Relaxed crystal structures

ZrNiIn (Pmma), relaxed in r2SCAN:
{"group": "Pmma", "cell": {"a": 12.684, "b": 3.448, "c": 7.341}, "sites": [["Zr", "2e", 0.25, 0, 0.1636], ["Zr", "4i", 0.0485, 0, 0.7911], ["Ni", "2e", 0.25, 0, 0.5578], ["Ni", "4j", 0.0904, 0.5, 0.0664], ["In", "2f", 0.25, 0.5, 0.8245], ["In", "4j", 0.1134, 0.5, 0.433]]}

ZrNiIn (P-62m), relaxed in r2SCAN:
{"group": "P-62m", "cell": {"a": 7.202, "c": 3.539}, "sites": [["Zr", "3g", 0.5964, 0, 0.5], ["In", "3f", 0.2623, 0, 0], ["Ni", "2c", "1/3", "2/3", 0], ["Ni", "1b", 0, 0, 0.5]]}

ZrNiIn (P-62c), relaxed in r2SCAN:
{"group": "P-62c", "cell": {"a": 7.208, "c": 7.064}, "sites": [["Zr", "6h", 0.6009, 0.0083, 0.25], ["In", "6g", 0.2631, 0, 0], ["Ni", "4f", "1/3", "2/3", 0.0331], ["Ni", "2b", 0, 0, 0.25]]}
